Relaxed structures from a DFT study of an O vacancy near the interface of amorphous HfO2 on amorphous InGaZn4O7

They can include metastable forms and reference structures, such as a clean host or a free molecule. Learned potentials proposed many of the starting structures, and made any amorphous part.

A periodic cell (Ga22Hf80In22O313Zn88), relaxed in HSE06:
525
Lattice="11 11 0 -11 11 0 0 0 26.5684" pbc="T T T"
O 4.342 8.581 0.176
O -0.126 18.041 0.442
O 2.982 6.403 0.552
O 0.016 7.101 0.564
O 3.016 17.635 0.659
O -1.243 20.518 0.772
In 1.554 2.541 0.922
O -4.431 8.957 0.871
O -1.334 9.46 0.92
In 1.41 13.473 0.916
O 6.719 8.989 0.953
Zn -3.602 18.163 1.046
Zn 0.111 10.777 1.075
Zn 0.143 21.819 1.135
Zn -3.692 7.159 1.179
O -9.02 10.015 1.215
O -4.816 5.557 1.302
O -4.791 16.638 1.311
Zn 2.816 8.313 1.442
O 1.357 15.489 1.442
O 1.195 4.484 1.456
O 1.812 9.92 1.49
O 5.104 10.996 1.55
O -5.643 11.08 1.53
Zn 5.906 12.787 1.458
Zn -5.055 12.959 1.508
Zn -8.155 8.379 1.575
In -3.1 10.492 1.57
In 8.003 10.478 1.564
Zn 4.421 6.027 1.953
Zn 4.445 17.026 1.976
O -0.095 1.588 2.065
Zn -7.54 11.159 2.052
O -0.164 12.57 2.051
Zn -0.842 18.863 2.099
Zn -0.811 7.892 2.226
Zn 3.253 11.024 2.216
O 7.857 12.422 2.229
O -3.188 12.448 2.269
O 2.602 12.844 2.511
O -8.309 12.88 2.509
Zn 5.518 9.125 2.589
Zn -5.471 9.193 2.619
O 5.387 14.248 2.567
O -2.105 4.116 2.689
Zn -4.079 4.363 2.702
O -5.546 14.329 2.736
O -2.076 15.146 2.687
Zn -4.048 15.493 2.721
Ga -1.686 2.36 2.789
O -2.578 7.253 2.792
O -6.758 7.823 2.828
Ga -1.724 13.373 2.794
O -2.562 18.26 2.755
O 4.189 7.794 2.869
Zn 1.446 5.182 3.2
Zn 1.467 16.179 3.21
O 3.426 5.427 3.58
O -3.921 9.963 3.58
O 7.053 9.97 3.565
O 3.46 16.427 3.581
O 0.125 17.544 3.594
O 0.096 6.518 3.657
In 3.736 14.209 3.739
Zn 1.003 1.854 3.762
Zn 0.965 12.854 3.771
In -7.253 14.261 3.809
O -0.709 20.213 3.837
O -0.732 9.168 3.939
O -6.967 10.533 3.916
O 3.989 10.542 4.03
In -1.967 5.7 4.139
In -1.927 16.733 4.133
O 1.716 3.55 4.424
Zn 8.24 8.712 4.444
Zn 5.778 11.231 4.41
Zn -5.198 11.272 4.404
O 1.72 14.558 4.414
O -1.042 1.879 4.52
Zn -2.752 8.7 4.486
O -1.051 12.883 4.518
O 2.2 19.367 4.493
O -3.916 4.876 4.613
Ga 3.603 7.024 4.623
O 2.184 8.344 4.598
Zn -0.852 10.943 4.745
Zn 10.149 10.948 4.727
O -3.856 15.896 4.659
Ga 3.582 17.998 4.657
Ga 0.404 18.989 4.725
Ga 0.403 7.946 4.796
O 5.021 13.072 5.03
Ga -8.221 10.031 5.124
O -9.681 11.309 5.088
O 1.277 11.297 5.113
O -5.99 13.062 5.066
Ga 2.734 10.014 5.199
Zn -4.62 14.369 5.479
Zn 6.379 14.36 5.504
O -5.924 7.404 5.641
O -2.713 7.181 5.678
O 5.075 7.385 5.668
O -2.675 18.215 5.655
Zn 1.055 4.686 5.924
O -0.944 4.955 5.863
Zn 1.071 15.686 5.917
O -0.915 15.978 5.857
Zn -1.419 3.059 6.126
Zn -4.474 6.143 6.083
O -2.108 10.386 6.112
O 8.906 10.38 6.095
Zn -1.427 14.081 6.114
Zn -4.451 17.152 6.106
O 2.413 6.08 6.245
O 2.438 17.108 6.208
O 6.017 10.839 6.386
O -4.981 10.851 6.378
O 0.12 18.943 6.535
O 0.096 7.912 6.597
Ga 1.207 1.338 6.662
Zn -5.62 8.979 6.728
Ga 1.193 12.331 6.677
O -3.221 13.415 6.744
O 7.779 13.404 6.738
Zn 5.363 8.962 6.762
O -7.697 9.494 6.847
Zn -6.309 12.317 6.809
Zn 4.683 12.305 6.773
O 0.489 2.989 6.932
O 3.298 9.474 6.904
Ga -3.304 11.505 6.949
Ga 7.699 11.488 6.937
O 0.482 13.987 6.916
O -5.636 15.492 6.891
O 5.375 15.514 6.891
In -1.526 6.547 7.334
In -1.513 17.574 7.324
Zn -0.81 9.547 7.367
O -8.135 12.113 7.427
O 2.865 12.101 7.412
Zn -0.787 20.558 7.364
Zn 3.72 5.288 7.502
Zn 3.717 16.281 7.494
Zn 1.999 18.674 7.53
Zn 2.018 7.653 7.561
O 0.114 0.295 7.713
O 0.104 11.28 7.722
O -3.341 5.496 7.986
O -3.353 16.529 7.962
O -4.652 8.318 8.334
O 6.35 8.326 8.358
In -4.399 14.649 8.42
In 6.611 14.63 8.415
Ga 2.677 10.438 8.491
Ga -8.32 10.451 8.47
O -5.762 13.025 8.543
O 5.252 13.01 8.508
Zn 0.649 3.878 8.738
O -1.613 8.376 8.75
O 7.724 11.244 8.746
Zn 0.638 14.87 8.719
O -0.285 16.581 8.734
O -0.316 5.561 8.759
O 3.508 6.875 8.827
O -3.307 11.246 8.758
O 3.47 17.881 8.832
O -1.572 19.383 8.75
O 1.472 20.088 8.836
O 2.615 4.14 8.938
O 1.47 9.072 8.865
O 2.611 15.133 8.873
Zn -7.678 13.345 9.248
Zn 3.332 13.344 9.206
Zn -6.365 8.333 9.406
Ga 0.263 0.907 9.454
Zn 4.64 8.328 9.493
Ga 0.249 11.897 9.459
In -4.25 6.421 9.594
O -6.802 10.225 9.605
O 4.203 10.231 9.621
Zn -5.256 11.514 9.617
Zn 5.764 11.506 9.599
In -4.251 17.456 9.592
O -0.303 2.573 9.829
In -3.306 9.323 9.79
In 7.731 9.329 9.802
O 2.052 11.761 9.835
O -0.312 13.571 9.809
O -8.939 11.751 9.854
O 5.336 15.894 10.034
O -5.632 15.902 10.063
In -0.088 8.913 10.27
In -0.037 19.923 10.301
O -0.882 10.848 10.398
O 10.149 10.861 10.415
Zn -2.757 12.335 10.439
Zn 8.278 12.345 10.433
O -3.64 14.105 10.416
O 7.375 14.112 10.417
In 3.279 16.497 10.429
In 3.323 5.512 10.463
Ga -0.739 5.905 10.485
Ga -0.7 16.915 10.466
O -4.95 7.956 10.819
O -2.586 6.099 10.907
O 6.127 8.01 10.859
O -2.555 17.109 10.857
O 4.068 13.088 11.044
O 0.476 7.127 11.111
O -4.113 10.958 11.106
O 6.93 10.974 11.086
O -6.94 13.071 11.095
O 0.539 18.112 11.11
Zn 5.567 14.344 11.341
Zn -5.441 14.34 11.372
O -2.107 8.846 11.496
In 3.334 10.982 11.531
O -2.031 19.862 11.502
In -7.658 10.95 11.552
Zn -2.571 15.258 11.606
Zn -2.578 4.249 11.654
O -0.574 4.538 11.734
O -0.58 15.543 11.713
Zn -0.234 2.602 11.784
Zn -0.245 13.616 11.761
O 3.701 7.057 11.885
O -9.394 9.789 11.987
O 1.594 9.832 11.964
O 2.352 4.627 12.149
O 2.275 15.591 12.061
O 3.693 17.863 12.106
Zn 2.029 7.972 12.153
Zn -1.592 10.589 12.239
Zn 9.447 10.605 12.267
O -1.922 12.573 12.294
O 9.087 12.582 12.316
Zn 2.045 18.936 12.259
Zn -8.274 13.658 12.416
Zn 2.745 13.68 12.393
Ga -5.823 7.903 12.481
Ga 5.17 7.963 12.531
Zn -2.698 18.364 12.502
Zn -2.729 7.369 12.563
O -6.314 9.659 12.615
O 4.725 9.754 12.618
Zn -4.667 10.747 12.948
Zn 6.397 10.779 12.924
O 1.021 1.824 12.998
O 1.022 12.824 12.953
Zn 0.605 5.409 13.064
Zn 0.544 16.451 13.083
O -5.866 14.974 13.214
O 5.142 14.988 13.166
O 6.542 7.04 13.395
O -4.517 7.03 13.451
O -7.253 11.86 13.509
O 3.695 11.948 13.452
O -2.836 15.074 13.541
Zn 3.502 16.157 13.532
O -2.83 4.094 13.591
Zn -9.932 10.827 13.709
Zn 1.041 10.82 13.681
Zn 3.468 4.978 13.764
O 1.402 7.095 13.773
O -4.468 12.576 13.814
O 6.542 12.6 13.779
Ga -2.75 13.244 13.843
O -1.445 17.619 13.833
O -1.5 6.655 13.919
O -0.822 9.94 13.888
Ga 8.262 13.258 13.866
Zn -4.526 16.091 13.932
O 1.363 18.118 13.877
Zn -4.539 5.071 14.013
O -0.813 20.972 13.951
Zn -0.259 8.088 14.302
O -3.892 9.591 14.332
O 7.134 9.625 14.328
O 2.936 3.115 14.438
O 2.948 14.204 14.445
Zn -0.313 19.103 14.356
O -0.076 4.256 14.64
Zn 4.073 10.234 14.581
Hf 4.802 13.222 14.634
O -0.084 15.22 14.622
O 4.495 8.128 14.705
Zn -6.95 10.206 14.665
Hf -6.197 13.175 14.717
O -6.562 8.216 14.919
O 2.201 9.693 14.907
Hf 1.11 13.634 14.932
Hf 1.093 2.662 15.032
O -8.839 9.684 14.982
O -1.726 12.506 15.179
O 9.261 12.534 15.222
Hf -1.749 5.219 15.334
Hf -1.763 16.205 15.269
O 3.154 16.739 15.349
Hf 2.576 7.662 15.414
Hf -2.291 10.32 15.372
Hf 8.719 10.333 15.414
O 3.072 5.7 15.53
Hf 6.513 7.832 15.488
O -3.766 5.904 15.638
Hf -4.559 7.842 15.57
O -10.104 11.801 15.575
O 0.941 11.803 15.572
O -3.761 16.864 15.571
Hf 2.534 18.668 15.561
O 4.756 11.674 15.991
O 5.146 14.731 16.032
O -2.5 19.306 16.013
O 0.621 7.959 16.14
O -2.576 8.353 16.131
O -6.232 11.677 16.09
O -5.922 14.713 16.106
O -2.841 14.734 16.237
O 0.562 19.065 16.219
O -2.889 3.774 16.262
O -0.795 9.997 16.642
O -3.452 11.437 16.614
O 7.529 11.459 16.637
O 1.822 3.243 16.828
Hf 1.277 10.206 16.823
O 1.792 14.221 16.777
O -0.898 21.057 16.84
Hf -9.797 10.268 16.862
Hf 3.37 15.509 16.943
O 5.443 6.551 17.028
O 5.846 9.107 16.951
O -1.258 16.985 17.034
O -1.198 6.011 17.117
O -5.603 6.577 17.096
O -5.141 9.097 17.083
Hf 3.408 4.519 17.195
O 2.889 8.684 17.198
Hf -2.268 13.062 17.222
O -8.21 8.78 17.344
Hf 8.703 13.122 17.263
Hf -4.426 4.739 17.416
Hf -0.969 8.023 17.412
Hf -4.39 15.705 17.389
Hf -0.982 18.959 17.494
Hf 5.8 11.074 17.627
Hf -5.146 11.036 17.709
O -0.735 3.5 17.857
O -0.735 14.482 18.035
O 2.79 17.124 18.005
Hf 4.511 7.906 18.148
O 1.915 11.613 18.056
O -9.171 11.672 18.081
Hf -6.582 7.933 18.261
O -0.875 12.003 18.328
O 3.022 6.162 18.371
O -3.73 13.813 18.371
O 7.248 13.888 18.439
O -0.922 1.145 18.454
Hf 0.909 13.236 18.473
O 4.816 15.299 18.463
Hf 0.887 2.306 18.613
O 0.301 9.292 18.625
O -6.04 15.251 18.573
O 8.493 8.647 18.742
O -3.247 5.767 18.826
O -3.277 16.792 18.765
O -2.256 8.578 18.942
O 4.741 9.848 18.943
O 0.13 20.421 18.874
O -6.267 9.864 19.031
O 0.18 17.756 19.034
O 2.499 3.688 19.126
Hf -1.289 5.022 19.13
O -3.535 11.22 19.095
O 7.442 11.325 19.121
O 4.914 12.487 19.089
Hf -1.397 16.088 19.131
O 2.307 14.729 19.158
O -5.896 12.455 19.3
O 0.289 6.707 19.366
Hf 9.253 10.536 19.427
Hf -1.668 10.555 19.558
O -5.31 7.325 19.825
O 5.642 7.443 19.829
Hf 1.834 16.662 19.808
Hf 1.891 5.577 20.039
Hf 4.172 14.208 20.021
Hf -6.771 14.167 20.139
O 3.041 18.578 20.101
Hf -3.296 7.457 20.238
O 0.271 4.198 20.258
Hf 1.047 8.694 20.344
Hf -3.304 18.687 20.289
Hf 1.297 19.697 20.263
O -2.131 3.429 20.391
Hf -3.768 12.978 20.372
O -2.287 14.624 20.372
O 2.351 10.259 20.525
Hf 4.275 10.999 20.452
O 0.655 12.958 20.498
Hf 7.335 12.983 20.476
O 0.831 1.631 20.584
Hf -6.562 10.939 20.644
O 2.72 7.509 20.699
O -8.509 10.254 20.701
O 0.064 15.69 20.693
O -1.885 6.239 20.937
O -2.009 12.07 20.872
O -1.936 17.432 20.92
O -0.137 10.299 21.026
O 5.904 14.447 21.042
O 8.876 9.318 21.087
O 9.17 11.876 21.064
O -5.069 14.434 21.144
O 3.348 16.084 21.118
O 3.286 12.663 21.172
O 3.456 4.831 21.274
O -2.608 9.365 21.306
O 6.051 11.521 21.397
O -7.54 12.603 21.408
Hf -0.636 2.698 21.544
O -4.769 11.467 21.517
Hf -0.951 13.686 21.517
Hf -6.343 7.322 21.589
Hf 4.713 7.483 21.645
O 0.957 18.017 21.645
Hf 1.567 11.656 21.818
O -6.153 9.327 21.864
O 4.49 9.518 21.924
O 0.448 20.557 21.891
O -0.022 7.983 22.075
O 6.718 8.316 22.101
O -4.266 7.715 22.162
Hf -9.2 11.602 22.169
O 1.228 5.841 22.288
Hf -0.74 16.815 22.397
O 5.949 6.05 22.475
Hf -4.217 9.841 22.55
O -3.185 13.564 22.64
O -5.684 5.722 22.665
Hf -1.033 6.136 22.741
O 7.603 13.431 22.683
Hf 9.651 10.203 22.774
O 1.425 3.083 22.884
Hf -1.013 9.812 22.859
Hf 6.148 10.211 22.915
O -0.122 12.201 22.922
O -0.111 1.051 22.996
O -0.927 4.125 22.997
O 1.489 9.756 23.022
Hf 6.51 15.079 22.963
Hf -4.484 15.16 22.979
Hf 2.675 4.551 23.121
O 1.815 14.581 23.107
O -0.694 14.925 23.109
Hf 3.264 15.831 23.177
O 3.253 18.21 23.22
O 3.605 7.269 23.309
O -2.993 5.55 23.429
Hf 1.6 7.645 23.422
O -2.683 16.551 23.446
Hf 1.352 19.231 23.374
O -8.509 9.883 23.463
O -2.669 10.826 23.509
O 7.968 10.932 23.537
O -6.466 14.681 23.641
O -2.025 8.06 23.723
O 4.656 14.427 23.693
O -2.163 19.46 23.726
O 2.31 12.06 23.782
Hf 7.176 7.221 24.003
O -8.64 12.137 24.128
O -0.086 17.82 24.12
Hf -3.931 7.171 24.273
O 5.557 11.611 24.314
O -4.733 9.062 24.439
O -0.064 20.653 24.445
O -5.316 11.875 24.451
Hf 0.583 13.569 24.45
Hf 0.542 2.283 24.642
O 0.02 6.753 24.562
O 5.851 8.869 24.55
Hf -3.186 12.51 24.556
O 2.406 5.778 24.734
Hf 7.604 12.54 24.718
Zn -1.855 4.018 24.818
O -0.275 9.695 24.81
Zn -1.87 15.192 24.848
O -3.828 14.59 24.923
O -1.516 1.977 25.033
Hf 1.772 10.462 25.006
Hf 3.95 12.925 24.957
Hf -6.886 13.152 25.015
O -1.433 13.194 25.041
O 7.199 14.628 24.981
O 2.606 16.531 24.966
O 5.677 6.172 25.139
O 2.206 8.458 25.194
O -5.497 6.286 25.293
Hf 3.958 7.177 25.413
Hf 3.717 18.241 25.369
O 1.799 19.203 25.365
Hf -8.749 10.37 25.459
Hf -1.041 19.166 25.505
O 2.326 3.192 25.624
O -0.08 4.083 25.622
O -0.015 15.239 25.636
Hf -1.097 8.112 25.742
O 2.343 13.894 25.708
O 3.57 11.054 25.819
O -2.772 18.18 25.823
O -2.805 7.088 25.976
Hf -5.389 10.406 26.031
O -6.986 9.081 26.079
O 0.761 11.89 26.065
Hf 5.45 10.174 26.194
O -3.546 11.352 26.237
O -7.235 11.507 26.171
O -10.105 11.884 26.181
Zn -4.981 15.557 26.24
Hf 1.104 5.584 26.34
O 7.219 11.353 26.314
Zn 5.901 15.449 26.279
O 5.169 13.616 26.365
Hf 1.151 16.639 26.409
O -5.913 13.897 26.552
